Relaxed point defects in NaGaSe2 (I4/mcm)

Each is one defect in a periodic cell, named by the atoms that it adds and removes. Nearby atoms may have rearranged, and its site needn't be the most stable one. Unless it was free, the lattice is the bulk crystal's, which may come from another functional.

Se in place of one Ga atom (Ga11Na12Se25, charge +1), loosely relaxed in r2SCAN+rVV10:
48
Lattice="7.5427 -7.5427 0 7.5427 7.5427 0 3.7713 3.7713 9.5356" pbc="T T T"
Se 12.615 -1.304 0.028
Se 10.014 1.301 0.031
Se 8.853 5.087 0.001
Se 7.54 -3.761 1.628
Ga 3.791 0.009 1.57
Ga 11.324 0.006 1.612
Na 7.541 0.082 1.584
Na 3.851 3.745 1.578
Ga 7.533 3.759 1.56
Na 11.245 3.758 1.586
Na 7.537 7.47 1.583
Se 9.988 -1.332 3.139
Se 10.016 6.231 3.125
Se 5.087 1.299 3.183
Se 12.63 1.311 3.199
Se 8.835 2.478 3.161
Se 6.25 5.061 3.158
Se 8.86 -5.137 3.344
Se 6.18 -2.455 3.368
Ga 11.297 -0.024 4.73
Ga 11.312 7.518 4.736
Na 7.576 0.073 4.78
Na 11.23 3.716 4.788
Na 3.851 3.8 4.774
Ga 7.556 3.784 4.757
Na 7.494 7.458 4.784
Ga 15.092 3.767 4.906
Se 12.618 -1.306 6.316
Se 10.01 1.299 6.312
Se 6.241 2.466 6.322
Se 12.619 6.239 6.326
Se 10.017 8.838 6.301
Se 13.766 2.451 6.428
Se 8.849 5.076 6.372
Se 8.87 -2.449 6.471
Ga 11.334 0.017 7.857
Na 7.468 0.058 7.926
Na 3.828 3.694 7.923
Ga 7.537 3.757 7.938
Na 11.271 3.85 7.93
Na 7.621 7.497 7.926
Ga 11.33 7.563 7.926
Ga 15.073 3.758 8.005
Se 9.983 -1.342 9.376
Se 12.668 1.344 9.422
Se 8.859 2.466 9.53
Se 6.245 5.072 9.53
Se 10.009 6.239 9.477

Se in place of one Ga atom (Ga11Na12Se25, charge +2, atomic moments summing to 0.7 μB), loosely relaxed in r2SCAN+rVV10:
48
Lattice="7.5427 -7.5427 0 7.5427 7.5427 0 3.7713 3.7713 9.5356" pbc="T T T"
Se 12.558 -1.363 0.065
Se 9.949 1.242 0.06
Se 8.744 -2.562 0.203
Ga 3.801 0.014 1.534
Ga 7.527 3.763 1.516
Na 11.181 3.755 1.545
Ga 11.3 -0.013 1.649
Na 7.516 0.107 1.573
Na 3.875 3.74 1.591
Na 7.54 7.41 1.555
Se 7.45 -3.91 1.722
Se 5.105 1.308 3.138
Se 8.839 2.492 3.123
Se 6.261 5.071 3.126
Se 10.028 6.21 3.067
Se 10.004 -1.307 3.243
Se 12.655 1.335 3.168
Se 6.277 -2.447 3.385
Se 8.932 -5.096 3.487
Ga 3.776 -0.034 4.658
Na 11.231 3.717 4.745
Ga 7.569 3.799 4.724
Ga 11.344 0.025 4.772
Na 7.645 0.16 4.757
Na 3.928 3.866 4.768
Na 7.496 7.446 4.756
Ga 15.096 3.766 5.014
Se 12.643 6.238 6.236
Se 9.998 8.842 6.189
Se 6.248 2.481 6.289
Se 8.853 5.096 6.338
Se 12.658 -1.256 6.369
Se 10.053 1.351 6.353
Se 13.743 2.438 6.475
Se 8.889 -2.425 6.611
Ga 11.304 0.006 7.898
Na 7.454 0.097 7.902
Na 3.858 3.675 7.915
Ga 7.541 3.775 7.906
Na 11.238 3.897 7.883
Na 7.629 7.479 7.898
Ga 11.352 7.568 7.861
Ga 15.042 3.725 8.068
Se 9.884 -1.42 9.268
Se 10.009 6.264 9.403
Se 8.876 2.486 9.502
Se 6.241 5.081 9.521
Se 12.625 8.856 9.476

Na in place of one Se atom (Ga12Na13Se23, charge +1), loosely relaxed in r2SCAN+rVV10:
48
Lattice="7.5427 -7.5427 0 7.5427 7.5427 0 3.7713 3.7713 9.5356" pbc="T T T"
Se 12.376 -1.47 0.005
Se 9.845 1.057 0.008
Se 8.882 5.115 0.015
Na 9.423 -1.891 0.117
Ga 7.439 -3.882 1.32
Ga 3.809 0.028 1.604
Na 15.08 0.01 1.586
Ga 7.578 3.799 1.581
Na 11.329 3.767 1.59
Ga 11.313 -0.006 1.678
Na 7.31 0.267 1.71
Na 4.037 3.529 1.71
Se 8.815 -5.047 3.004
Se 6.272 -2.501 2.998
Se 10.013 6.238 3.125
Se 8.857 2.481 3.173
Se 6.252 5.078 3.164
Se 10 -1.325 3.253
Se 5.081 1.304 3.269
Se 12.593 1.279 3.263
Ga 7.533 -3.782 4.64
Na 15.063 -0.003 4.726
Na 11.304 3.749 4.729
Na 11.312 -3.729 4.812
Na 7.587 -0.007 4.815
Ga 7.538 3.768 4.75
Ga 11.279 7.499 4.773
Ga 11.305 -0.015 4.896
Se 8.788 -2.525 6.339
Se 13.731 2.424 6.253
Se 6.246 2.47 6.335
Se 8.854 5.084 6.315
Se 10.015 8.848 6.341
Se 12.623 6.246 6.351
Se 12.59 -1.297 6.508
Se 10.028 1.275 6.509
Na 11.114 3.983 7.823
Na 7.746 7.334 7.825
Na 7.553 0.018 7.924
Ga 15.028 3.713 7.872
Na 3.779 3.777 7.925
Ga 7.554 3.779 7.919
Ga 11.364 7.598 7.93
Ga 11.294 -0.028 8.215
Se 9.763 -1.548 9.48
Se 8.894 2.531 9.528
Se 6.309 5.117 9.531
Se 10.051 6.276 9.498

Na in place of one Se atom (Ga12Na13Se23, charge +3), relaxed in r2SCAN+rVV10:
48
Lattice="7.5427 -7.5427 0 7.5427 7.5427 0 3.7713 3.7713 9.5356" pbc="T T T"
Se 12.341 -1.527 0.004
Se 2.536 1.391 0.001
Se 8.893 5.121 0.002
Na 9.172 -2.143 0.309
Ga 11.277 -0.043 1.597
Ga 3.851 0.07 1.59
Ga 7.587 3.809 1.578
Na 11.122 3.916 1.566
Na 7.692 7.346 1.57
Na 7.323 0.373 1.68
Na 4.146 3.548 1.687
Ga 6.881 -4.44 2.046
Se 8.875 -5.032 3.15
Se 6.286 -2.438 3.14
Se 12.645 1.337 3.082
Se 10.063 6.285 3.126
Se 8.895 2.524 3.164
Se 6.298 5.123 3.161
Se 10.043 -1.288 3.268
Se 5.117 1.34 3.264
Ga 7.585 3.814 4.744
Na 11.383 3.977 4.707
Na 7.746 7.614 4.711
Ga 7.625 -3.684 4.772
Ga 3.784 0.007 4.782
Ga 11.39 0.066 4.767
Na 7.614 0.182 4.789
Na 3.966 3.849 4.796
Se 13.768 2.461 6.212
Se 9.993 1.308 6.349
Se 6.285 2.516 6.337
Se 8.887 5.117 6.323
Se 10.051 8.883 6.348
Se 12.626 -1.304 6.376
Se 12.659 6.277 6.353
Se 8.848 -2.475 6.53
Ga 10.657 -0.642 7.495
Na 11.122 4.039 7.828
Na 7.818 7.351 7.832
Na 7.323 0.124 7.913
Na 3.896 3.557 7.919
Ga 14.977 3.65 7.935
Ga 7.593 3.819 7.935
Ga 11.366 7.596 7.923
Se 9.813 -1.499 9.518
Se 8.935 2.526 9.529
Se 13.561 4.78 9.534
Se 10.065 6.288 9.495

Na in place of one Se atom (Ga12Na13Se23, charge -1), relaxed in r2SCAN+rVV10:
48
Lattice="7.5427 -7.5427 0 7.5427 7.5427 0 3.7713 3.7713 9.5356" pbc="T T T"
Na 9.505 -1.815 0.011
Se 8.892 5.129 0.027
Ga 7.795 -3.531 1.506
Ga 3.8 0.029 1.601
Ga 11.321 0.003 1.643
Na 15.074 0.262 1.589
Ga 7.577 3.8 1.56
Na 11.58 3.756 1.584
Na 7.324 0.123 1.74
Na 3.889 3.549 1.743
Se 9.943 -1.375 3.109
Se 8.819 2.466 3.143
Se 6.235 5.04 3.138
Se 10.001 6.231 3.107
Se 12.585 1.265 3.226
Se 8.832 -5.197 3.319
Se 6.122 -2.489 3.299
Se 5.067 1.294 3.27
Na 14.971 -0.036 4.718
Ga 7.504 3.734 4.738
Na 11.284 3.66 4.708
Ga 15.036 3.725 4.724
Na 11.193 -3.799 4.828
Na 7.517 -0.121 4.823
Ga 11.237 -0.081 4.792
Ga 11.253 7.478 4.79
Se 12.575 -1.416 6.233
Se 9.902 1.266 6.223
Se 8.838 5.062 6.305
Se 8.807 -2.504 6.366
Se 13.717 2.405 6.357
Se 6.226 2.453 6.356
Se 12.589 6.236 6.39
Se 10.011 8.816 6.389
Na 11.11 3.893 7.803
Na 7.669 7.331 7.808
Na 11.281 -3.523 7.944
Na 7.794 -0.028 7.939
Ga 15.068 3.746 7.885
Ga 7.545 3.768 7.918
Ga 11.549 0.238 8.047
Ga 11.37 7.597 7.968
Se 10.022 -1.292 9.519
Se 16.229 2.356 9.533
Se 8.903 2.529 9.529
Se 13.679 4.913 9.531
Se 6.305 5.131 9.521
Se 10.032 6.25 9.511

Na in place of one Se atom (Ga12Na13Se23, charge +2, atomic moments summing to 0.5 μB), loosely relaxed in r2SCAN+rVV10:
48
Lattice="7.5427 -7.5427 0 7.5427 7.5427 0 3.7713 3.7713 9.5356" pbc="T T T"
Na 9.28 -2.045 0.356
Ga 3.822 0.048 1.588
Ga 11.306 -0.01 1.592
Ga 7.581 3.802 1.559
Na 11.129 3.874 1.555
Na 7.64 7.351 1.557
Na 7.297 0.365 1.662
Na 4.147 3.521 1.662
Ga 6.844 -4.475 1.995
Se 12.628 1.316 3.113
Se 6.271 5.088 3.15
Se 10.027 6.254 3.112
Se 8.804 -5.093 3.169
Se 6.225 -2.508 3.158
Se 10.022 -1.304 3.209
Se 8.864 2.498 3.155
Se 5.087 1.312 3.265
Ga 7.566 3.795 4.746
Na 11.313 3.814 4.719
Na 7.581 7.542 4.723
Ga 7.563 -3.745 4.807
Na 7.601 0.046 4.794
Ga 11.317 -0.006 4.816
Na 3.821 3.821 4.793
Ga 11.285 7.509 4.775
Se 12.635 -1.309 6.343
Se 10.007 1.318 6.332
Se 13.719 2.412 6.287
Se 6.272 2.497 6.336
Se 8.878 5.106 6.318
Se 12.643 6.262 6.343
Se 10.033 8.868 6.339
Se 8.823 -2.492 6.449
Na 11.153 3.975 7.8
Na 7.755 7.379 7.807
Ga 11.342 0.033 7.946
Na 7.509 0.076 7.896
Na 3.85 3.741 7.897
Ga 15.004 3.687 7.902
Ga 7.582 3.808 7.925
Ga 11.377 7.607 7.905
Se 9.911 -1.4 9.384
Se 16.161 2.293 9.531
Se 8.924 2.529 9.528
Se 13.606 4.839 9.53
Se 6.304 5.15 9.529
Se 10.062 6.284 9.464
Se 12.664 8.893 9.526

Na in place of one Ga atom (Ga11Na13Se24, charge -2), loosely relaxed in r2SCAN+rVV10:
48
Lattice="7.5427 -7.5427 0 7.5427 7.5427 0 3.7713 3.7713 9.5356" pbc="T T T"
Se 5.064 -1.295 0.014
Se 2.479 1.285 0.014
Se 6.232 2.446 0.041
Se 8.864 5.084 0.104
Na 7.533 -3.796 1.57
Na 11.092 -3.786 1.588
Na 7.544 -0.209 1.584
Ga 3.783 0.006 1.631
Ga 11.335 0.016 1.554
Na 15.09 0.201 1.581
Ga 7.533 3.749 1.627
Na 11.526 3.773 1.573
Se 10.016 -1.305 3.112
Se 5.077 1.302 3.24
Se 12.626 1.307 3.172
Se 8.84 2.47 3.212
Se 6.249 5.062 3.205
Se 10.004 6.234 3.191
Se 8.973 -5.2 3.366
Se 6.116 -2.352 3.351
Ga 7.544 -3.771 4.626
Ga 11.306 -0.015 4.75
Na 11.233 -3.823 4.764
Na 7.488 -0.089 4.763
Na 15.124 0.085 4.762
Ga 7.557 3.782 4.796
Na 11.4 3.813 4.757
Ga 11.299 7.531 4.819
Se 13.793 2.474 6.244
Se 8.824 -2.487 6.265
Se 12.608 -1.299 6.321
Se 10.021 1.291 6.315
Se 6.237 2.459 6.354
Se 8.854 5.079 6.407
Se 12.594 6.262 6.451
Se 10.039 8.821 6.459
Na 11.23 -3.697 7.929
Na 7.617 -0.084 7.927
Na 15.009 0.089 7.935
Na 11.413 3.686 7.931
Ga 15.08 3.758 7.862
Ga 11.32 0.007 7.993
Ga 7.534 3.756 7.96
Ga 11.333 7.552 8.04
Se 9.901 -1.408 9.273
Se 12.724 1.406 9.321
Se 16.39 2.487 9.509
Se 13.805 5.067 9.506

Na in place of one Ga atom (Ga11Na13Se24, charge -1, atomic moments summing to 0.6 μB), relaxed in r2SCAN+rVV10:
48
Lattice="7.5427 -7.5427 0 7.5427 7.5427 0 3.7713 3.7713 9.5356" pbc="T T T"
Se 5.069 -1.295 0.025
Se 2.48 1.304 0.03
Se 6.234 2.452 0.05
Se 8.876 5.089 0.104
Na 7.557 -3.797 1.555
Na 11.195 -3.784 1.595
Na 7.533 -0.128 1.582
Ga 3.786 0.01 1.64
Ga 11.335 0.018 1.566
Na 15.107 0.137 1.59
Ga 7.545 3.759 1.631
Na 11.467 3.783 1.575
Se 9.997 -1.327 3.078
Se 5.081 1.303 3.25
Se 12.633 1.313 3.162
Se 8.842 2.47 3.21
Se 6.25 5.062 3.206
Se 10.006 6.242 3.199
Se 8.95 -5.208 3.401
Se 6.114 -2.384 3.366
Ga 7.553 -3.762 4.639
Ga 11.298 -0.03 4.699
Na 7.471 -0.065 4.767
Na 15.115 0.031 4.778
Na 3.727 3.703 4.779
Ga 7.554 3.775 4.796
Na 11.343 3.805 4.761
Ga 11.301 7.532 4.832
Se 8.819 -2.497 6.318
Se 12.613 -1.308 6.268
Se 10.002 1.287 6.253
Se 6.235 2.465 6.367
Se 13.789 2.47 6.361
Se 8.851 5.075 6.411
Se 12.601 6.26 6.453
Se 10.043 8.824 6.468
Na 11.283 -3.748 7.935
Na 7.561 -0.032 7.927
Ga 11.295 -0.01 7.87
Na 11.312 3.794 7.925
Ga 15.098 3.774 7.919
Na 7.561 7.548 7.934
Ga 7.532 3.761 7.973
Ga 11.34 7.554 8.044
Se 9.921 -1.392 9.226
Se 12.7 1.414 9.193
Se 16.396 2.483 9.533
Se 13.803 5.073 9.527

Ga in place of one Se atom (Ga13Na12Se23, charge +1), relaxed in r2SCAN+rVV10:
48
Lattice="7.5427 -7.5427 0 7.5427 7.5427 0 3.7713 3.7713 9.5356" pbc="T T T"
Ga 8.851 -2.132 0.017
Se 5.173 -1.193 -0.001
Se 2.55 1.387 0.002
Se 8.948 5.084 0.027
Ga 3.837 0.087 1.619
Na 15.197 0.15 1.605
Ga 7.597 3.793 1.569
Na 11.526 3.932 1.621
Ga 7.737 -3.549 1.734
Ga 11.213 -0.278 1.663
Na 3.942 3.593 1.712
Na 7.241 0.222 1.78
Se 12.531 1.233 2.989
Se 8.864 2.471 3.147
Se 6.281 5.08 3.14
Se 10.048 6.265 3.116
Se 8.889 -5.056 3.251
Se 6.247 -2.42 3.303
Se 9.969 -1.457 3.33
Se 5.082 1.351 3.298
Ga 11.322 -0.023 4.72
Na 15.052 -0.019 4.706
Na 11.31 3.712 4.699
Ga 7.55 3.761 4.727
Na 11.288 -3.787 4.828
Ga 7.587 -3.746 4.815
Na 7.535 -0.055 4.838
Ga 11.301 7.504 4.807
Se 13.745 2.337 6.143
Se 10.005 1.328 6.223
Se 12.649 -1.277 6.294
Se 8.845 5.123 6.288
Se 6.271 2.498 6.366
Se 12.632 6.244 6.396
Se 10.053 8.856 6.383
Se 8.757 -2.521 6.612
Ga 11.503 0.244 7.81
Na 11.012 3.98 7.763
Na 7.7 7.365 7.832
Na 11.429 -3.595 7.926
Na 7.733 0.167 7.915
Ga 14.969 3.467 7.865
Ga 7.581 3.835 7.92
Ga 11.382 7.594 7.963
Se 10.24 -1.036 9.533
Se 16.162 2.184 9.531
Se 13.295 4.21 9.526
Se 10.047 6.277 9.511

Ga in place of one Se atom (Ga13Na12Se23, charge +3), relaxed in r2SCAN+rVV10:
48
Lattice="7.5427 -7.5427 0 7.5427 7.5427 0 3.7713 3.7713 9.5356" pbc="T T T"
Se 6.183 -5.131 0.016
Se 12.347 -1.471 0.009
Se 5.116 -1.284 0
Se 9.846 1.026 0.014
Se 8.846 5.087 0.014
Ga 3.808 0.035 1.596
Ga 7.542 3.768 1.583
Na 11.184 3.929 1.609
Na 7.692 7.401 1.613
Ga 11.319 -0.002 1.684
Na 7.306 0.224 1.664
Na 3.991 3.545 1.676
Ga 7.236 -4.083 1.868
Se 10.026 6.254 3.143
Se 8.874 -5.055 3.234
Se 6.263 -2.44 3.227
Se 10.009 -1.334 3.214
Se 5.085 1.309 3.249
Se 12.652 1.337 3.161
Se 8.86 2.481 3.157
Se 6.253 5.082 3.159
Ga 11.347 0.018 4.725
Ga 7.551 3.776 4.737
Na 11.291 3.859 4.74
Na 7.63 7.522 4.742
Ga 7.584 -3.729 4.831
Na 7.578 0.109 4.769
Na 3.898 3.788 4.781
Ga 11.301 7.525 4.785
Se 12.627 -1.331 6.337
Se 9.983 1.309 6.317
Se 6.251 2.474 6.326
Se 8.848 5.073 6.331
Se 13.737 2.433 6.354
Se 12.624 6.245 6.366
Se 10.011 8.851 6.356
Se 8.879 -2.44 6.474
Ga 10.905 -0.403 7.623
Na 11.076 3.975 7.85
Na 7.368 0.173 7.896
Na 3.941 3.593 7.906
Ga 7.55 3.774 7.935
Ga 15.083 3.77 7.899
Na 7.74 7.298 7.852
Ga 11.323 7.561 7.935
Ga 13.299 1.98 9.408
Se 6.268 5.116 9.534
Se 10.021 6.247 9.506

Ga in place of one Se atom (Ga13Na12Se23, charge -1), relaxed in r2SCAN+rVV10:
48
Lattice="7.5427 -7.5427 0 7.5427 7.5427 0 3.7713 3.7713 9.5356" pbc="T T T"
Se 12.238 -1.47 0.001
Se 8.803 5.216 0.033
Ga 8.597 -1.943 0.06
Ga 7.82 -3.776 1.574
Ga 3.843 -0.01 1.597
Ga 11.182 0.037 1.594
Na 15.042 0.11 1.601
Na 7.507 0.3 1.639
Na 11.601 3.714 1.575
Ga 7.555 3.832 1.572
Na 3.757 3.65 1.666
Se 9.874 -1.318 3.119
Se 8.857 2.526 3.147
Se 10.052 6.203 3.124
Se 6.22 -2.556 3.214
Se 12.574 1.22 3.198
Se 5.095 1.297 3.236
Se 6.215 5.053 3.165
Se 8.842 -5.243 3.317
Na 14.966 -0.059 4.74
Na 11.311 3.629 4.738
Na 11.217 -3.839 4.804
Na 7.545 -0.154 4.79
Ga 11.23 -0.106 4.755
Ga 15.047 3.699 4.758
Ga 7.532 3.762 4.753
Ga 11.29 7.494 4.775
Se 12.588 -1.425 6.235
Se 9.985 1.206 6.306
Se 6.276 2.432 6.341
Se 13.673 2.444 6.328
Se 8.859 5.071 6.341
Se 8.826 -2.572 6.39
Se 12.632 6.284 6.389
Se 10.008 8.817 6.363
Na 11.305 -3.665 7.934
Na 7.839 -0.07 7.946
Ga 7.588 3.73 7.924
Ga 14.933 3.773 7.932
Na 11.292 4.021 7.9
Na 7.544 7.422 7.871
Ga 11.579 0.061 7.971
Ga 11.361 7.625 7.961
Se 10.142 -1.389 9.514
Se 8.919 2.469 9.527
Se 6.336 5.072 9.526
Se 13.884 5.292 9.523
Se 10.025 6.29 9.509

Ga in place of one Se atom (Ga13Na12Se23, charge -3), loosely relaxed in r2SCAN+rVV10:
48
Lattice="7.5427 -7.5427 0 7.5427 7.5427 0 3.7713 3.7713 9.5356" pbc="T T T"
Ga 9.081 -2.03 0.011
Se 12.759 -1.223 0.028
Se 10.148 1.491 0.004
Se 8.838 5.101 0.036
Se 5.048 -1.314 0.062
Ga 7.819 -3.55 1.437
Na 11.217 -3.741 1.588
Ga 3.694 0.002 1.574
Na 7.499 -0.01 1.561
Ga 11.342 0.036 1.559
Na 15.04 0.252 1.565
Na 11.632 3.698 1.564
Ga 7.524 3.772 1.574
Se 10.008 -1.319 3.063
Se 8.808 2.439 3.144
Se 5.01 1.268 3.211
Se 6.214 5.03 3.174
Se 9.941 6.216 3.161
Se 8.831 -5.158 3.258
Se 6.128 -2.481 3.274
Se 12.602 1.259 3.268
Na 11.267 3.655 4.746
Ga 15.025 3.721 4.719
Na 11.196 -3.83 4.777
Na 7.52 -0.156 4.773
Ga 11.236 -0.1 4.779
Na 14.994 -0.072 4.753
Ga 7.513 3.713 4.759
Ga 11.248 7.481 4.781
Se 12.566 -1.395 6.269
Se 9.949 1.239 6.264
Se 6.207 2.386 6.311
Se 13.755 2.423 6.325
Se 8.788 -2.559 6.358
Se 8.816 5.009 6.376
Se 12.576 6.217 6.381
Se 9.99 8.799 6.393
Na 11.286 3.747 7.944
Na 11.258 -3.575 7.955
Na 7.853 -0.1 7.96
Na 14.972 0.006 7.977
Ga 7.507 3.672 7.951
Ga 15.004 3.681 8.01
Ga 11.342 7.56 7.971
Ga 11.569 0.267 8.09
Se 10.102 -1.298 9.493
Se 6.229 5.07 9.469
Se 9.999 6.231 9.502

Ga in place of one Se atom (Ga13Na12Se23, charge +2, atomic moments summing to 0.6 μB), relaxed in r2SCAN+rVV10:
48
Lattice="7.5427 -7.5427 0 7.5427 7.5427 0 3.7713 3.7713 9.5356" pbc="T T T"
Ga 8.912 -2.064 0.01
Se 12.406 -1.566 0.001
Se 9.543 0.466 0.002
Se 2.542 1.382 0.004
Se 8.952 5.082 0.024
Ga 3.837 0.087 1.618
Ga 7.604 3.796 1.576
Na 11.438 3.957 1.622
Na 7.666 7.583 1.611
Ga 7.599 -3.711 1.715
Ga 11.25 -0.255 1.679
Na 4.008 3.578 1.7
Na 7.225 0.3 1.756
Se 12.549 1.261 3.013
Se 6.287 5.09 3.147
Se 10.053 6.265 3.119
Se 8.893 -5.04 3.219
Se 6.287 -2.406 3.243
Se 8.874 2.47 3.159
Se 10.007 -1.448 3.339
Se 5.081 1.351 3.299
Ga 11.345 0.003 4.732
Ga 7.557 3.769 4.729
Na 11.285 3.757 4.713
Na 7.54 7.509 4.725
Ga 7.598 -3.73 4.813
Na 7.545 -0.013 4.819
Na 3.795 3.752 4.814
Ga 11.302 7.51 4.803
Se 13.743 2.346 6.166
Se 12.66 -1.277 6.332
Se 10.024 1.347 6.277
Se 8.84 5.133 6.291
Se 6.274 2.5 6.356
Se 12.642 6.242 6.376
Se 10.051 8.866 6.373
Se 8.763 -2.504 6.596
Ga 11.369 0.087 7.816
Na 11.006 4.048 7.773
Na 7.738 7.364 7.846
Na 7.634 0.209 7.905
Ga 14.998 3.489 7.866
Na 3.895 3.836 7.923
Ga 7.578 3.837 7.919
Ga 11.391 7.6 7.947
Se 10.15 -1.135 9.524
Se 8.948 2.577 9.533
Se 10.055 6.293 9.504

Ga in place of one Se atom (Ga13Na12Se23, charge -2, atomic moments summing to 0.4 μB), loosely relaxed in r2SCAN+rVV10:
48
Lattice="7.5427 -7.5427 0 7.5427 7.5427 0 3.7713 3.7713 9.5356" pbc="T T T"
Ga 8.983 -2.051 0.036
Se 5.085 -1.285 0.015
Se 12.635 -1.273 0.005
Se 8.842 5.137 0.036
Ga 7.752 -3.637 1.507
Na 11.268 -3.777 1.619
Ga 3.769 0.003 1.594
Ga 11.304 0.036 1.566
Na 7.476 0.088 1.612
Na 15.023 0.199 1.571
Na 11.597 3.714 1.568
Ga 7.54 3.794 1.572
Se 9.945 -1.323 3.047
Se 9.982 6.211 3.133
Se 5.054 1.295 3.223
Se 12.594 1.255 3.247
Se 8.812 2.464 3.153
Se 6.218 5.029 3.175
Se 8.832 -5.189 3.269
Se 6.152 -2.511 3.262
Na 14.981 -0.064 4.747
Ga 15.041 3.709 4.737
Na 11.2 -3.833 4.786
Na 7.514 -0.14 4.79
Ga 11.228 -0.112 4.758
Na 11.282 3.632 4.751
Ga 7.522 3.735 4.764
Ga 11.268 7.485 4.77
Se 12.563 -1.411 6.26
Se 9.966 1.22 6.287
Se 6.233 2.414 6.337
Se 13.736 2.428 6.342
Se 8.807 -2.542 6.355
Se 8.836 5.044 6.361
Se 12.581 6.237 6.383
Se 9.997 8.794 6.371
Na 11.257 -3.614 7.948
Na 15.031 -0.018 7.93
Ga 7.53 3.72 7.936
Na 11.292 3.841 7.931
Na 7.83 -0.087 7.952
Ga 11.553 0.145 8.035
Ga 15.005 3.728 7.971
Ga 11.345 7.583 7.972
Se 10.074 -1.345 9.495
Se 6.277 5.071 9.515
Se 13.905 5.255 9.528
Se 10.006 6.246 9.515

Ga in place of one Na atom (Ga13Na11Se24, charge +2), loosely relaxed in r2SCAN+rVV10:
48
Lattice="7.5427 -7.5427 0 7.5427 7.5427 0 3.7713 3.7713 9.5356" pbc="T T T"
Se 8.889 -2.556 0.02
Se 9.952 1.265 0.043
Se 2.142 0.904 0.301
Ga 7.526 -3.852 1.576
Na 11.183 -3.72 1.597
Na 7.754 -0.246 1.567
Ga 4.053 -0.02 1.621
Ga 11.364 0.001 1.588
Ga 7.57 3.5 1.55
Na 11.47 3.575 1.576
Ga 8.587 6.512 1.59
Se 6.644 5.413 2.862
Se 6.259 -2.439 3.115
Se 8.814 -5.063 3.235
Se 10.071 -1.346 3.157
Se 12.577 1.345 3.202
Se 5.09 1.466 3.195
Se 10.334 6.079 3.206
Se 8.823 2.474 3.281
Na 7.554 0.069 4.748
Na 14.91 0.28 4.664
Ga 7.512 -3.695 4.761
Ga 11.266 0.043 4.767
Ga 3.808 0.22 4.82
Na 11.403 3.665 4.775
Ga 7.608 3.967 4.769
Na 11.115 -3.597 4.887
Se 6.108 2.623 6.167
Se 13.694 2.554 6.311
Se 8.754 -2.383 6.389
Se 12.566 -1.248 6.353
Se 9.961 1.357 6.351
Se 12.536 6.335 6.355
Se 9.933 8.939 6.351
Se 8.698 5.224 6.528
Na 14.931 0.218 7.827
Na 7.643 -0.062 7.902
Ga 11.266 0.048 7.935
Ga 7.362 3.717 7.926
Na 11.248 3.81 7.926
Ga 15.003 3.797 7.938
Ga 11.109 7.525 7.888
Na 11.025 -3.607 8.055
Se 8.857 2.512 9.422
Se 9.951 -1.271 9.484
Se 16.358 2.492 9.469
Se 9.858 6.241 9.508
Se 12.793 8.534 9.51

Ga in place of one Na atom (Ga13Na11Se24, charge +1, atomic moments summing to 0.6 μB), loosely relaxed in r2SCAN+rVV10:
48
Lattice="7.5427 -7.5427 0 7.5427 7.5427 0 3.7713 3.7713 9.5356" pbc="T T T"
Se 8.872 -2.508 0.027
Se 9.992 1.283 0.018
Se 8.916 4.935 0.042
Se 2.375 1.156 0.098
Ga 7.522 -3.834 1.569
Na 11.27 -3.734 1.583
Na 7.681 -0.155 1.574
Ga 3.945 0.012 1.577
Ga 11.36 0.012 1.596
Ga 7.532 3.598 1.588
Na 11.423 3.65 1.578
Ga 8.201 6.895 1.593
Se 6.247 -2.463 3.14
Se 10.039 -1.333 3.147
Se 6.384 5.171 3.063
Se 10.158 6.17 3.13
Se 8.819 -5.076 3.197
Se 12.587 1.337 3.213
Se 5.087 1.384 3.205
Se 8.834 2.45 3.233
Na 14.942 0.167 4.644
Ga 7.531 -3.731 4.763
Na 11.23 -3.658 4.849
Ga 11.27 0.02 4.762
Ga 3.765 0.116 4.787
Na 7.526 0.057 4.751
Na 11.356 3.715 4.78
Ga 7.57 3.845 4.778
Se 9.983 1.332 6.35
Se 6.17 2.527 6.276
Se 13.732 2.509 6.321
Se 9.962 8.9 6.35
Se 8.798 -2.419 6.38
Se 12.58 -1.266 6.353
Se 8.793 5.152 6.422
Se 12.564 6.306 6.352
Na 7.595 -0.022 7.914
Ga 11.29 0.044 7.94
Na 14.975 0.091 7.867
Ga 7.478 3.749 7.92
Na 11.264 3.809 7.933
Ga 15.042 3.776 7.938
Ga 11.206 7.558 7.916
Na 11.141 -3.632 8.073
Se 9.966 -1.277 9.48
Se 8.875 2.491 9.468
Se 16.38 2.488 9.508
Se 9.933 6.232 9.491
